Relaxed point defects in SiTa3B4 (P-6m2)

Each is one defect in a periodic cell, named by the atoms that it adds and removes. Nearby atoms may have rearranged, and its site needn't be the most stable one. Unless it was free, the lattice is the bulk crystal's, which may come from another functional.

Hf in place of one Ta atom (B36HfSi9Ta26), relaxed in r2SCAN:
72
Lattice="-9.4262 0 0 4.7131 -8.1633 0 0 0 10.1216" pbc="T T T"
Si -4.71 -6.34 0.001
Si -1.565 -6.346 0.001
Si 1.572 -6.346 0.001
Si -6.274 -3.622 0.001
Si -3.145 -3.623 0.001
Si 0.004 -3.629 0.001
Si -7.845 -0.909 0.001
Si -4.71 -0.912 0.001
Si -1.574 -0.909 0.001
Ta -4.71 -8.161 1.842
Ta -6.283 -5.435 1.849
Ta -3.137 -5.435 1.849
Ta -7.848 -2.723 1.849
Ta -1.571 -2.723 1.849
Ta -6.275 0.001 1.849
Ta -3.144 0.001 1.849
Ta 0.003 -5.44 1.858
Ta -4.71 -2.719 1.861
B -3.135 -7.252 3.396
B 0.003 -7.254 3.403
B 3.142 -7.252 3.397
B -4.71 -6.341 3.421
B -1.567 -6.347 3.43
B 1.574 -6.347 3.43
B -4.71 -4.534 3.405
B -1.567 -4.534 3.403
B 1.574 -4.534 3.403
B -6.281 -3.626 3.43
B -3.139 -3.626 3.43
B 0.003 -3.627 3.43
B -6.281 -1.812 3.405
B -3.138 -1.812 3.405
B 0.004 -1.816 3.397
B -7.846 -0.908 3.421
B -4.71 -0.905 3.43
B -1.573 -0.908 3.421
Hf -4.71 -8.161 5.062
Ta -1.56 -8.161 5.062
Ta 1.567 -8.161 5.062
Ta -6.285 -5.434 5.062
Ta -3.134 -5.434 5.062
Ta 0.003 -5.44 5.062
Ta -7.848 -2.726 5.062
Ta -4.71 -2.719 5.062
Ta -1.571 -2.726 5.062
B -3.135 -7.252 6.728
B 0.004 -7.254 6.721
B 3.142 -7.252 6.728
B -4.709 -6.341 6.703
B -1.567 -6.347 6.694
B 1.574 -6.347 6.694
B -4.709 -4.534 6.719
B -1.567 -4.534 6.721
B 1.574 -4.534 6.721
B -6.28 -3.626 6.694
B -3.139 -3.626 6.694
B 0.003 -3.627 6.694
B -6.281 -1.812 6.719
B -3.138 -1.812 6.719
B 0.004 -1.816 6.728
B -7.846 -0.908 6.703
B -4.71 -0.905 6.694
B -1.573 -0.908 6.703
Ta -4.709 -8.161 8.282
Ta 1.569 -8.162 8.275
Ta -6.282 -5.435 8.275
Ta -3.137 -5.435 8.275
Ta 0.004 -5.44 8.266
Ta -7.848 -2.723 8.275
Ta -4.71 -2.719 8.263
Ta -1.571 -2.723 8.275
Ta -6.275 0.001 8.275
